Relaxed structures from a DFT study of the intrinsic stacking fault on (111) in a random zinc-blende CdTe0.5Se0.5 alloy

They can include metastable forms and reference structures, such as a clean host or a free molecule. Learned potentials proposed many of the starting structures, and made any amorphous part.

The alloy (72 Cd, 36 Se and 36 Te atoms), relaxed in r2SCAN:
144
Lattice="13.4555 -7.7685 0 0 15.5371 0 2.2426 1.2948 21.9819" pbc="T T T"
Cd 2.243 1.252 0.289
Cd 11.098 1.35 0.315
Cd 13.454 5.174 0.346
Cd 2.222 9.228 0.38
Cd 6.698 1.151 0.496
Cd 0.09 5.114 0.459
Cd 4.393 5.1 0.499
Cd 6.777 9.107 0.453
Cd 4.386 13.008 0.54
Cd 8.982 -2.475 0.621
Cd 9.096 5.116 0.552
Cd 11.339 9.005 0.607
Te 2.235 1.294 3.117
Te 11.125 1.273 3.14
Se 6.714 1.236 3.181
Se 4.52 5.13 3.161
Se 8.989 5.178 3.218
Te 13.399 5.211 3.175
Te 2.285 9.094 3.198
Se 4.546 12.995 3.222
Se 8.929 -2.575 3.289
Te 13.438 -2.644 3.28
Se 11.191 9.047 3.288
Te 6.792 9.116 3.257
Cd 4.563 2.597 4.008
Cd 8.838 2.633 4.029
Cd 6.73 6.382 3.96
Cd 6.738 -1.28 4.144
Cd 2.374 6.411 4.098
Cd 2.33 14.194 4.081
Cd 13.381 -5.302 4.247
Cd 11.1 -1.33 4.214
Cd 13.404 2.57 4.16
Cd 11.102 6.531 4.21
Cd 9.097 10.444 4.203
Cd 4.512 10.502 4.194
Se 6.796 -1.402 6.826
Te 8.984 2.542 6.847
Te 4.448 2.559 6.838
Te 6.766 6.536 6.788
Se 13.342 -5.199 6.919
Se 11.143 -1.375 6.894
Te 2.22 6.497 6.91
Se 11.195 6.586 6.891
Se 4.548 10.405 6.869
Se 9.039 10.424 6.894
Te 2.234 14.249 6.897
Te 13.451 2.575 6.982
Cd 13.336 -2.649 7.73
Cd 6.703 1.112 7.709
Cd 9.06 5.226 7.739
Cd 6.793 9.212 7.69
Cd 4.594 12.921 7.728
Cd 8.977 -2.612 7.845
Cd 2.083 1.376 7.839
Cd 4.538 5.193 7.84
Cd 13.314 5.263 7.832
Cd 11.204 1.101 7.864
Cd 11.161 9.098 7.858
Cd 2.413 9.155 7.886
Se 9.04 -2.619 10.54
Te 6.734 1.213 10.519
Se 11.261 1.218 10.538
Se 2.112 1.306 10.518
Se 13.426 5.199 10.504
Te 6.77 9.114 10.538
Se 11.231 9.107 10.543
Te 4.466 12.929 10.542
Te 13.39 -2.592 10.57
Te 4.459 5.206 10.643
Te 9.07 5.178 10.552
Se 2.239 9.118 10.56
Cd 13.438 2.619 11.276
Cd 2.132 14.307 11.328
Cd 4.35 2.474 11.381
Cd 9.096 2.494 11.398
Cd 11.342 6.588 11.419
Cd 13.415 -5.247 11.537
Cd 6.85 -1.433 11.47
Cd 2.166 6.623 11.506
Cd 9.084 10.411 11.516
Cd 11.111 -1.253 11.558
Cd 6.798 6.48 11.57
Cd 4.413 10.304 11.557
Te 13.517 2.517 14.112
Se 13.38 -5.133 14.214
Se 11.207 -1.357 14.239
Te 4.434 2.64 14.189
Te 9.004 2.567 14.218
Se 2.17 6.506 14.183
Se 6.719 6.556 14.231
Te 11.231 6.592 14.236
Se 4.529 10.268 14.217
Se 8.98 10.365 14.201
Te 2.228 14.279 14.162
Te 6.818 -1.384 14.283
Cd 2.095 3.971 15.016
Cd 4.417 7.701 14.988
Cd 11.162 -3.9 15.09
Cd 13.4 -0.116 15.137
Cd 11.301 3.922 15.121
Cd 6.731 4.026 15.075
Cd 8.875 7.857 15.129
Cd 6.73 11.477 15.145
Cd 2.375 11.602 15.062
Cd 4.534 0.006 15.171
Cd 13.501 7.935 15.25
Cd 9.11 -0.053 15.266
Se 11.146 -3.893 17.769
Se 13.326 -0.056 17.821
Te 4.485 7.769 17.801
Se 9.008 7.855 17.807
Se 6.795 11.613 17.829
Se 9.03 -0.058 17.927
Te 2.14 3.9 17.854
Te 6.763 3.886 17.903
Te 11.247 3.874 17.936
Se 13.429 7.834 17.909
Te 2.273 11.666 17.881
Te 4.511 -0.018 17.987
Cd 8.973 -2.625 18.666
Cd 13.258 -2.568 18.73
Cd 2.072 8.958 18.662
Cd 6.825 9.099 18.701
Cd 11.21 9.121 18.666
Cd 13.478 5.331 18.837
Cd 8.997 5.365 18.768
Cd 6.889 1.227 18.884
Cd 11.193 1.188 18.871
Cd 2.138 1.274 18.884
Cd 4.45 5.17 18.877
Cd 4.655 12.835 18.855
Te 8.951 -2.487 21.5
Se 2.25 1.269 21.546
Se 11.168 1.279 21.548
Se 4.485 5.12 21.539
Se 13.49 5.202 21.51
Te 11.298 9.035 21.5
Te 2.214 9.061 21.473
Te 6.721 9.054 21.51
Se 4.495 13.035 21.527
Te 13.425 -2.605 21.558
Se 6.727 1.266 21.559
Te 8.998 5.133 21.594

The alloy (72 Cd, 36 Se and 36 Te atoms), relaxed in r2SCAN:
144
Lattice="13.4555 -7.7685 0 0 15.5371 0 -2.2426 1.2948 21.9818" pbc="T T T"
Cd 2.243 1.254 0.302
Cd 11.077 1.355 0.307
Cd -0.005 12.948 0.341
Cd 0.087 5.116 0.437
Cd 2.236 9.235 0.38
Cd 4.392 -2.535 0.523
Cd 6.706 1.149 0.495
Cd 4.403 5.105 0.505
Cd 6.763 9.098 0.457
Cd 11.334 -6.538 0.598
Cd 8.968 -2.475 0.644
Cd 9.085 5.107 0.572
Te 2.244 1.289 3.131
Te 11.088 1.285 3.132
Se 4.571 -2.553 3.204
Se 6.738 1.235 3.18
Se 4.548 5.134 3.168
Se 8.972 5.162 3.241
Te 2.324 9.106 3.198
Te -0.058 12.993 3.166
Se 8.91 -2.568 3.314
Te -0.017 5.127 3.256
Se 11.18 9.038 3.279
Te 6.773 9.106 3.261
Cd 4.591 2.593 3.988
Cd 6.742 6.393 4.027
Cd 8.827 2.635 4.116
Cd 2.381 6.406 4.058
Cd -0.054 10.324 4.076
Cd 2.358 14.169 4.057
Cd 9.079 -5.105 4.183
Cd 6.715 -1.259 4.181
Cd 11.106 -1.322 4.186
Cd -0.087 2.47 4.22
Cd 11.081 6.52 4.206
Cd 4.536 10.525 4.252
Te 4.503 2.54 6.814
Se 9.006 -5.125 6.871
Se 6.739 -1.356 6.868
Se 11.151 -1.356 6.863
Te 8.965 2.545 6.946
Se -0.129 2.567 6.891
Te 2.23 6.485 6.864
Te 6.788 6.561 6.863
Se 11.167 6.561 6.884
Te -0.013 10.311 6.889
Se 4.587 10.451 6.933
Te 2.275 14.189 6.87
Cd 8.954 -2.595 7.716
Cd 2.102 1.348 7.683
Cd -0.116 5.128 7.696
Cd -0.137 12.996 7.719
Cd 4.527 5.171 7.797
Cd 11.134 9.086 7.801
Cd 2.41 9.162 7.785
Cd 6.796 9.229 7.82
Cd 4.603 -2.599 7.912
Cd 6.7 1.116 7.882
Cd 11.231 1.106 7.883
Cd 9.063 5.228 7.863
Te 2.228 1.264 10.499
Te -0.061 5.208 10.534
Se 8.99 5.183 10.525
Se 6.772 9.131 10.519
Se 11.095 9.058 10.485
Te -0.062 12.937 10.54
Se 4.578 -2.611 10.59
Te 8.91 -2.586 10.554
Se 6.769 1.221 10.551
Se 11.176 1.289 10.555
Te 4.58 5.173 10.598
Te 2.309 9.113 10.611
Cd 8.957 2.6 11.292
Cd -0.157 2.508 11.372
Cd 4.602 2.487 11.425
Cd 6.884 6.599 11.363
Cd 11.106 6.557 11.4
Cd 2.344 14.131 11.399
Cd 11.139 -1.183 11.546
Cd -0.106 10.293 11.509
Cd 8.956 10.294 11.519
Cd 4.639 10.413 11.547
Cd 6.651 -1.244 11.586
Cd 2.268 6.449 11.554
Te 9.031 2.518 14.124
Se 8.902 -5.129 14.201
Se 11.146 -1.268 14.209
Te 4.517 2.561 14.239
Te -0.059 2.651 14.179
Se 2.217 6.545 14.22
Te 11.195 6.521 14.213
Te 6.749 6.598 14.197
Se 0.035 10.272 14.185
Se 4.502 10.365 14.223
Te 2.328 14.16 14.231
Se 6.733 -1.358 14.26
Cd 11.063 -3.803 15.04
Cd -0.064 7.716 14.991
Cd 11.35 3.828 15.067
Cd 6.814 3.938 15.113
Cd 2.24 4.023 15.079
Cd 4.387 7.841 15.106
Cd 2.234 11.489 15.115
Cd 6.689 11.633 15.099
Cd 8.922 -0.111 15.155
Cd 0.067 0.017 15.165
Cd 4.613 -0.068 15.263
Cd 8.993 7.946 15.259
Se 8.849 -0.055 17.836
Te -0.001 7.774 17.803
Se 4.525 7.849 17.789
Se 2.309 11.618 17.805
Se 6.666 11.638 17.777
Te 11.111 -3.864 17.871
Se 4.54 -0.064 17.924
Te 2.279 3.885 17.906
Te 6.764 3.876 17.93
Te 11.244 3.899 17.886
Se 8.94 7.839 17.916
Te 0.035 -0.012 17.983
Cd 8.769 -2.567 18.744
Cd 11.048 1.197 18.681
Cd 2.347 9.103 18.679
Cd 6.717 9.114 18.675
Cd 4.488 12.905 18.66
Cd 8.991 5.333 18.839
Cd 4.515 5.366 18.764
Cd 0.174 12.838 18.847
Cd 2.408 1.228 18.893
Cd 6.705 1.186 18.858
Cd -0.027 5.174 18.883
Cd 11.114 9.041 18.881
Te 4.469 -2.498 21.495
Se 6.677 1.268 21.536
Te 11.181 1.307 21.491
Se 0.007 5.123 21.545
Se 8.997 5.208 21.512
Te 2.233 9.05 21.489
Te 6.802 9.025 21.51
Se 11.223 9.043 21.543
Se 0.008 13.04 21.519
Te 8.926 -2.603 21.569
Se 2.243 1.269 21.567
Te 4.512 5.128 21.59

The alloy (72 Cd, 36 Se and 36 Te atoms), relaxed in r2SCAN:
144
Lattice="13.4555 -7.7685 0 0 15.5371 0 0 -2.5895 21.9833" pbc="T T T"
Cd 2.241 1.251 0.286
Cd 11.086 1.345 0.33
Cd 13.454 5.176 0.324
Cd 0.085 5.12 0.437
Cd 6.777 9.089 0.443
Cd 2.229 9.228 0.391
Cd 4.388 -2.534 0.537
Cd 6.702 1.15 0.489
Cd 4.402 5.111 0.504
Cd 11.338 -6.543 0.618
Cd 8.985 -2.479 0.633
Cd 9.085 5.114 0.554
Te 2.238 1.293 3.114
Te 13.391 5.224 3.149
Se 4.551 -2.544 3.219
Se 6.735 1.243 3.173
Te 11.101 1.262 3.158
Se 4.542 5.147 3.167
Se 8.972 5.18 3.221
Te 2.297 9.089 3.211
Te 6.79 9.091 3.247
Se 11.186 -6.499 3.3
Se 8.937 -2.57 3.303
Te 13.429 -2.631 3.257
Cd 4.579 2.603 3.965
Cd 6.74 6.385 4.041
Cd 2.325 -1.353 4.068
Cd 6.738 -1.269 4.135
Cd 13.393 2.578 4.104
Cd 8.838 2.653 4.072
Cd 2.37 6.387 4.089
Cd 13.379 -5.281 4.22
Cd 9.076 -5.099 4.187
Cd 11.086 6.51 4.212
Cd 4.538 10.5 4.193
Cd 11.11 -1.338 4.259
Se 6.791 -1.369 6.815
Te 4.473 2.564 6.789
Se 13.336 -5.173 6.891
Se 8.997 -5.123 6.875
Se 11.166 -1.379 6.944
Te 2.215 -1.301 6.883
Te 8.976 2.594 6.896
Te 13.444 2.592 6.92
Te 2.227 6.447 6.9
Te 6.788 6.538 6.881
Se 11.165 6.547 6.892
Se 4.6 10.404 6.868
Cd 11.15 -6.452 7.743
Cd 4.592 -2.603 7.7
Cd 6.701 1.135 7.733
Cd 2.097 1.393 7.741
Cd 2.412 9.147 7.726
Cd 13.356 -2.659 7.827
Cd 8.956 -2.621 7.796
Cd 11.209 1.135 7.838
Cd 13.297 5.258 7.843
Cd 6.802 9.204 7.825
Cd 4.543 5.162 7.865
Cd 9.066 5.245 7.926
Te 4.514 -2.633 10.51
Se 9.008 -2.635 10.485
Se 13.399 -2.568 10.517
Te 6.798 1.264 10.546
Se 11.211 1.261 10.507
Se 13.327 5.186 10.522
Te 2.241 9.059 10.544
Se 6.815 9.064 10.529
Te 11.149 -6.474 10.575
Te 2.175 1.351 10.568
Se 9.024 5.22 10.596
Te 4.536 5.204 10.671
Cd 2.109 -1.375 11.335
Cd 11.182 -1.298 11.316
Cd 13.351 2.645 11.327
Cd 9.103 2.661 11.365
Cd 8.878 -5.101 11.537
Cd 13.365 -5.031 11.539
Cd 6.868 -1.391 11.451
Cd 2.117 6.415 11.507
Cd 6.874 6.558 11.518
Cd 4.624 10.251 11.455
Cd 4.522 2.539 11.593
Cd 11.2 6.414 11.572
Te 11.27 -1.375 14.139
Se 8.97 -5.234 14.224
Se 13.385 -5.146 14.205
Te 2.193 -1.238 14.153
Te 13.436 2.626 14.161
Se 4.468 2.651 14.25
Te 8.985 2.698 14.197
Se 2.269 6.387 14.185
Se 6.742 6.49 14.205
Se 11.145 6.527 14.24
Te 6.767 -1.326 14.256
Te 4.576 10.276 14.27
Cd 13.325 -7.684 15.03
Cd 2.178 3.831 14.989
Cd 9.061 0.049 15.136
Cd 4.48 0.124 15.093
Cd 6.636 3.969 15.104
Cd 4.473 7.594 15.118
Cd 0.133 7.72 15.066
Cd 8.921 7.765 15.092
Cd 11.154 -4.008 15.157
Cd 11.244 4.042 15.241
Cd 2.289 11.668 15.153
Cd 6.87 -3.955 15.277
Se 11.087 -3.943 17.837
Te 2.24 3.892 17.803
Se 6.767 3.972 17.788
Se 4.552 7.734 17.809
Se 8.903 7.762 17.772
Te 13.361 -7.747 17.864
Se 6.787 -3.948 17.936
Te 4.518 -0.001 17.917
Te 9.004 -0.008 17.948
Se 11.185 3.947 17.901
Te 0.03 7.789 17.884
Te 2.27 11.639 17.973
Cd 11.016 -6.457 18.739
Cd 13.286 -2.685 18.671
Cd 4.587 5.221 18.683
Cd 8.968 5.235 18.657
Cd 6.728 9.021 18.674
Cd 11.234 1.449 18.848
Cd 6.753 1.49 18.763
Cd 2.417 8.954 18.849
Cd 4.644 -2.663 18.889
Cd 8.95 -2.698 18.873
Cd 2.213 1.295 18.889
Cd 13.35 5.158 18.873
Te 6.711 -6.382 21.509
Se 8.924 -2.614 21.549
Te 13.423 -2.58 21.482
Se 2.248 1.24 21.55
Se 11.241 1.313 21.519
Te 9.06 5.144 21.493
Te 4.475 5.17 21.493
Se 2.255 9.148 21.522
Se 0.006 12.924 21.536
Te 11.178 -6.5 21.564
Se 4.484 -2.621 21.563
Te 6.751 1.247 21.588

The alloy (72 Cd, 36 Se and 36 Te atoms), relaxed in r2SCAN:
144
Lattice="13.4555 -7.7685 0 0 15.5371 0 -2.2426 1.2948 21.9823" pbc="T T T"
Cd 2.248 1.251 0.263
Cd 11.087 1.346 0.306
Cd 6.772 9.102 0.422
Cd 2.234 9.232 0.401
Cd -0.006 12.944 0.35
Cd 4.4 -2.521 0.527
Cd 6.709 1.146 0.488
Cd 0.089 5.114 0.453
Cd 4.393 5.115 0.497
Cd 8.981 -2.477 0.635
Cd 9.091 5.109 0.567
Cd 11.328 8.988 0.623
Te 2.244 1.289 3.09
Te 11.103 1.272 3.133
Se 4.572 -2.531 3.209
Se 6.736 1.227 3.172
Se 4.513 5.152 3.163
Se 8.974 5.172 3.235
Te 2.305 9.111 3.219
Te 6.775 9.111 3.226
Te -0.065 12.988 3.178
Se 8.938 -2.573 3.305
Te -0.027 5.118 3.272
Se 11.173 9.028 3.303
Cd 4.583 2.601 3.944
Cd 2.345 -1.353 4.047
Cd 6.726 6.396 3.981
Cd 8.834 2.636 4.068
Cd 2.345 6.417 4.09
Cd -0.066 10.332 4.119
Cd 9.066 -5.106 4.185
Cd 6.752 -1.275 4.168
Cd 11.115 -1.322 4.227
Cd -0.074 2.451 4.208
Cd 11.084 6.51 4.235
Cd 4.541 10.531 4.208
Te 4.476 2.545 6.762
Te 6.77 6.564 6.809
Se 8.974 -5.126 6.872
Se 6.813 -1.395 6.856
Se 11.16 -1.351 6.906
Te 2.256 -1.303 6.856
Se -0.099 2.541 6.873
Te 8.987 2.538 6.887
Te 2.191 6.496 6.902
Se 11.178 6.541 6.918
Te -0.032 10.339 6.933
Se 4.599 10.45 6.881
Cd 11.183 -3.896 7.7
Cd 4.66 -0.1 7.724
Cd 2.122 3.786 7.695
Cd 4.482 7.926 7.746
Cd 8.965 -0.145 7.843
Cd 6.7 3.928 7.762
Cd 9.053 7.907 7.805
Cd 2.363 11.57 7.768
Cd -0.072 15.565 7.779
Cd 6.792 -3.891 7.865
Cd 11.198 4.034 7.867
Cd -0.174 7.693 7.92
Te 11.145 -3.892 10.523
Te 4.574 -0.064 10.543
Se 8.986 -0.065 10.528
Te 2.196 3.89 10.518
Se 11.226 3.907 10.541
Se 9.031 7.826 10.49
Se -0.067 15.484 10.456
Se 6.769 -3.881 10.573
Te 6.819 3.913 10.554
Se -0.104 7.783 10.609
Te 4.484 7.854 10.57
Te 2.235 11.625 10.581
Cd 9.107 2.48 11.338
Cd 11.184 6.474 11.346
Cd 2.135 -1.221 11.393
Cd -0.05 2.432 11.386
Cd 6.864 6.586 11.412
Cd 11.174 -1.242 11.504
Cd 4.514 2.595 11.461
Cd 2.124 6.559 11.489
Cd -0.103 10.326 11.467
Cd 8.872 10.293 11.516
Cd 6.874 -1.378 11.558
Cd 4.596 10.478 11.609
Se 6.777 -1.389 14.243
Se 11.152 -1.294 14.176
Te 9.068 2.474 14.172
Te -0.039 2.637 14.193
Te 11.218 6.502 14.173
Se 2.201 6.567 14.17
Te 6.734 6.583 14.237
Se 0.038 10.283 14.153
Se 8.88 10.394 14.2
Te 2.29 14.206 14.225
Te 4.504 2.594 14.27
Se 4.484 10.384 14.275
Cd 11.061 -3.828 15.007
Cd -0.077 7.726 14.959
Cd 11.37 3.828 15.084
Cd 6.842 3.913 15.12
Cd 2.225 4.062 15.092
Cd 4.363 7.844 15.106
Cd 2.209 11.527 15.106
Cd 6.692 11.625 15.133
Cd 8.948 -0.153 15.187
Cd 4.633 -0.073 15.191
Cd 0.042 0.023 15.225
Cd 9.01 7.922 15.227
Te 11.109 -3.87 17.848
Te -0.007 7.78 17.775
Se 4.51 7.848 17.791
Se 2.299 11.635 17.8
Se 6.662 11.636 17.801
Se 4.549 -0.062 17.87
Se 8.855 -0.07 17.859
Te 2.272 3.904 17.913
Te 6.765 3.872 17.939
Te 11.251 3.905 17.9
Se 8.943 7.83 17.892
Te 0.022 -0.008 18.026
Cd 11.053 1.198 18.682
Cd 2.333 9.116 18.667
Cd 6.718 9.1 18.658
Cd 4.481 12.921 18.652
Cd 8.778 -2.583 18.759
Cd 8.991 5.333 18.842
Cd 4.517 5.368 18.773
Cd 2.426 1.232 18.859
Cd 6.699 1.177 18.853
Cd -0.044 5.187 18.873
Cd 11.089 9.049 18.892
Cd 0.175 12.839 18.876
Te 4.472 -2.485 21.487
Se 2.253 1.27 21.539
Se 6.682 1.266 21.532
Te 11.19 1.3 21.492
Se 0.001 5.128 21.534
Se 9.001 5.202 21.515
Te 6.811 9.02 21.495
Se 11.213 9.038 21.55
Te 2.228 9.059 21.479
Se 0.013 13.039 21.545
Te 8.938 -2.618 21.581
Te 4.51 5.132 21.6

The alloy (72 Cd, 36 Se and 36 Te atoms), relaxed in r2SCAN:
144
Lattice="13.4555 -7.7685 0 0 15.5371 0 0 -2.5895 21.9825" pbc="T T T"
Cd 2.243 1.259 0.259
Cd 11.087 1.35 0.312
Cd 0.091 5.11 0.447
Cd 13.449 5.177 0.355
Cd 6.769 9.096 0.418
Cd 2.227 9.231 0.386
Cd 4.393 -2.524 0.534
Cd 6.702 1.149 0.488
Cd 4.391 5.121 0.504
Cd 11.336 -6.546 0.613
Cd 8.977 -2.484 0.647
Cd 9.093 5.115 0.568
Te 2.251 1.295 3.087
Te 11.092 1.267 3.137
Se 4.56 -2.534 3.215
Se 6.73 1.231 3.174
Se 4.523 5.157 3.168
Se 8.984 5.179 3.235
Te 13.386 5.224 3.181
Te 2.293 9.098 3.208
Te 6.776 9.102 3.222
Se 11.189 -6.509 3.296
Te 13.432 -2.659 3.267
Se 8.929 -2.588 3.314
Cd 4.582 2.61 3.955
Cd 6.738 6.393 3.996
Cd 2.336 -1.342 4.051
Cd 8.826 2.644 4.067
Cd 13.381 2.564 4.104
Cd 2.348 6.405 4.094
Cd 13.394 -5.32 4.222
Cd 9.074 -5.128 4.182
Cd 6.744 -1.273 4.16
Cd 11.112 -1.336 4.212
Cd 11.086 6.522 4.249
Cd 4.532 10.515 4.186
Se 6.805 -1.378 6.844
Te 4.465 2.574 6.775
Te 6.79 6.561 6.827
Se 8.994 -5.169 6.868
Se 13.371 -5.237 6.888
Se 11.161 -1.369 6.888
Te 2.232 -1.267 6.861
Te 8.963 2.571 6.886
Te 13.404 2.587 6.916
Te 2.211 6.464 6.906
Se 11.168 6.565 6.936
Se 4.597 10.431 6.857
Cd 11.191 -3.916 7.69
Cd 4.649 -0.073 7.711
Cd 4.496 7.908 7.746
Cd 2.364 11.588 7.697
Cd 6.813 -3.9 7.776
Cd 8.977 -0.119 7.789
Cd 13.299 -0.079 7.844
Cd 2.112 3.769 7.779
Cd 6.677 3.94 7.818
Cd 13.354 -7.732 7.854
Cd 11.179 4.059 7.861
Cd 9.047 7.888 7.904
Se 13.328 -7.807 10.539
Se 6.824 -3.895 10.472
Te 11.157 -3.925 10.512
Te 4.562 -0.025 10.528
Se 9.03 -0.017 10.469
Se 13.394 0.015 10.525
Se 11.204 3.944 10.535
Te 2.246 11.639 10.502
Te 2.172 3.857 10.613
Te 6.792 3.919 10.615
Te 4.502 7.817 10.571
Se 9.006 7.786 10.601
Cd 2.125 -1.221 11.331
Cd 13.347 2.562 11.334
Cd 6.906 -1.38 11.38
Cd 11.213 -1.245 11.38
Cd 9.108 2.504 11.362
Cd 13.369 -5.332 11.543
Cd 8.883 -5.243 11.537
Cd 11.164 6.451 11.508
Cd 2.124 6.566 11.5
Cd 4.633 10.495 11.453
Cd 4.514 2.595 11.578
Cd 6.831 6.564 11.577
Se 8.967 -5.267 14.226
Se 13.381 -5.21 14.206
Te 11.293 -1.375 14.198
Te 6.784 -1.312 14.201
Te 2.195 -1.19 14.156
Te 13.453 2.613 14.168
Se 4.464 2.668 14.238
Te 8.984 2.651 14.198
Se 2.283 6.421 14.177
Se 11.132 6.518 14.194
Se 6.725 6.485 14.254
Te 4.582 10.331 14.267
Cd 2.159 3.842 14.935
Cd 13.298 -7.726 15.076
Cd 11.159 -4.037 15.133
Cd 4.506 0.139 15.08
Cd 6.644 3.95 15.105
Cd 4.471 7.642 15.119
Cd 0.155 7.725 15.113
Cd 8.926 7.742 15.107
Cd 2.289 11.71 15.139
Cd 9.064 0.021 15.182
Cd 11.238 4.029 15.199
Cd 6.891 -3.928 15.26
Se 11.089 -3.953 17.824
Te 2.233 3.896 17.76
Se 6.766 3.966 17.79
Se 4.546 7.75 17.809
Se 8.907 7.753 17.782
Te 13.351 -7.762 17.895
Se 6.795 -3.941 17.918
Te 4.53 0.004 17.904
Se 11.182 3.944 17.871
Te 0.037 7.784 17.921
Te 8.999 -0.016 17.983
Te 2.268 11.647 17.963
Cd 13.286 -2.701 18.674
Cd 4.576 5.224 18.656
Cd 8.97 5.223 18.657
Cd 6.731 9.028 18.659
Cd 11.01 -6.455 18.753
Cd 6.75 1.493 18.787
Cd 11.234 1.458 18.843
Cd 4.649 -2.66 18.873
Cd 8.958 -2.715 18.88
Cd 2.219 1.304 18.859
Cd 13.341 5.136 18.882
Cd 2.42 8.972 18.863
Te 6.71 -6.372 21.493
Se 4.488 -2.616 21.547
Te 13.425 -2.588 21.485
Se 2.25 1.248 21.524
Se 11.243 1.321 21.518
Te 9.057 5.14 21.492
Te 4.467 5.174 21.471
Se 2.253 9.159 21.536
Se 0.004 12.918 21.542
Te 11.175 -6.497 21.577
Se 8.924 -2.621 21.553
Te 6.749 1.254 21.611

The alloy (72 Cd, 36 Se and 36 Te atoms), relaxed in r2SCAN:
144
Lattice="13.4555 -7.7685 0 0 15.5371 0 2.2426 1.2948 21.982" pbc="T T T"
Cd 2.24 1.255 0.26
Cd 11.09 1.342 0.311
Cd 13.443 5.179 0.348
Cd 0.089 5.111 0.434
Cd 6.768 9.1 0.432
Cd 2.225 9.232 0.398
Cd 6.703 1.142 0.492
Cd 4.386 5.111 0.508
Cd 4.391 13.013 0.531
Cd 8.985 -2.481 0.641
Cd 9.094 5.113 0.57
Cd 11.336 8.992 0.611
Te 2.245 1.295 3.087
Te 11.103 1.266 3.137
Se 6.729 1.227 3.176
Se 4.518 5.154 3.171
Se 8.98 5.178 3.239
Te 13.384 5.221 3.175
Te 2.3 9.105 3.217
Te 6.783 9.112 3.236
Se 4.567 13.003 3.214
Te 13.438 -2.65 3.256
Se 8.938 -2.582 3.308
Se 11.184 9.03 3.293
Cd 4.58 2.606 3.957
Cd 6.731 6.397 3.988
Cd 2.336 14.189 4.039
Cd 8.83 2.637 4.057
Cd 13.389 2.565 4.118
Cd 2.35 6.413 4.1
Cd 13.384 -5.311 4.208
Cd 6.752 -1.277 4.164
Cd 11.118 -1.336 4.214
Cd 11.088 6.521 4.243
Cd 9.082 10.424 4.195
Cd 4.536 10.521 4.202
Se 6.817 -1.39 6.848
Te 4.463 2.567 6.775
Te 6.768 6.57 6.818
Te 2.233 14.25 6.847
Se 13.347 -5.224 6.875
Se 11.157 -1.378 6.891
Te 8.972 2.545 6.875
Te 13.421 2.571 6.93
Te 2.203 6.48 6.913
Se 11.175 6.559 6.927
Se 4.594 10.43 6.875
Se 8.998 10.397 6.882
Cd 4.649 -0.092 7.685
Cd 2.095 3.775 7.74
Cd 2.37 11.584 7.74
Cd 11.19 -3.904 7.753
Cd 8.985 -0.137 7.819
Cd 6.696 3.94 7.777
Cd 11.185 4.042 7.837
Cd 13.371 7.816 7.814
Cd 4.484 7.915 7.785
Cd 9.042 7.898 7.846
Cd 6.799 11.634 7.81
Cd 13.277 -0.094 7.872
Te 4.569 -0.055 10.498
Se 9.049 -0.047 10.504
Se 11.215 3.925 10.507
Se 9.013 7.811 10.533
Se 13.369 7.763 10.497
Te 2.252 11.644 10.549
Se 6.794 11.635 10.509
Te 11.168 -3.896 10.586
Se 13.34 -0.01 10.554
Te 2.144 3.865 10.566
Te 6.825 3.927 10.571
Te 4.478 7.824 10.616
Cd 9.115 2.487 11.344
Cd 13.349 2.541 11.333
Cd 6.906 -1.375 11.405
Cd 4.508 2.599 11.423
Cd 11.19 6.468 11.366
Cd 2.127 14.334 11.36
Cd 2.079 6.551 11.498
Cd 6.86 6.575 11.515
Cd 8.875 10.294 11.527
Cd 13.384 -5.336 11.586
Cd 11.198 -1.241 11.566
Cd 4.62 10.49 11.554
Te 6.83 -1.371 14.231
Se 11.232 -1.367 14.245
Te 13.514 2.498 14.165
Te 9.019 2.558 14.177
Te 4.46 2.678 14.228
Se 2.163 6.49 14.176
Se 6.729 6.57 14.187
Te 11.192 6.559 14.196
Se 4.567 10.32 14.214
Se 8.925 10.338 14.214
Te 2.235 14.303 14.189
Se 13.366 -5.156 14.252
Cd 4.422 7.726 14.914
Cd 2.086 3.961 15.029
Cd 2.385 11.614 15.047
Cd 11.127 -3.921 15.058
Cd 11.292 3.909 15.143
Cd 6.776 4.051 15.067
Cd 9.121 -0.055 15.24
Cd 13.412 -0.134 15.178
Cd 4.562 0.025 15.16
Cd 8.866 7.839 15.155
Cd 13.459 7.898 15.244
Cd 6.735 11.519 15.196
Te 4.483 7.774 17.744
Se 11.138 -3.898 17.75
Se 9.006 7.853 17.823
Se 9.034 -0.054 17.903
Se 13.338 -0.066 17.853
Te 2.14 3.899 17.863
Te 6.781 3.899 17.896
Se 13.416 7.821 17.904
Se 6.797 11.633 17.862
Te 2.277 11.669 17.875
Te 4.521 -0.012 17.978
Te 11.241 3.872 17.953
Cd 8.989 -2.613 18.673
Cd 13.248 -2.585 18.736
Cd 2.091 8.963 18.664
Cd 6.809 9.098 18.682
Cd 11.21 9.125 18.668
Cd 13.48 5.322 18.844
Cd 9.001 5.371 18.799
Cd 6.898 1.236 18.87
Cd 11.194 1.18 18.868
Cd 2.133 1.263 18.864
Cd 4.46 5.184 18.852
Cd 4.644 12.847 18.87
Te 8.957 -2.486 21.503
Se 2.245 1.267 21.53
Se 6.73 1.269 21.545
Se 11.166 1.265 21.544
Se 4.491 5.127 21.517
Se 13.483 5.198 21.516
Te 11.295 9.026 21.5
Te 2.217 9.067 21.476
Te 6.708 9.054 21.493
Se 4.49 13.04 21.541
Te 13.418 -2.617 21.563
Te 8.992 5.133 21.619
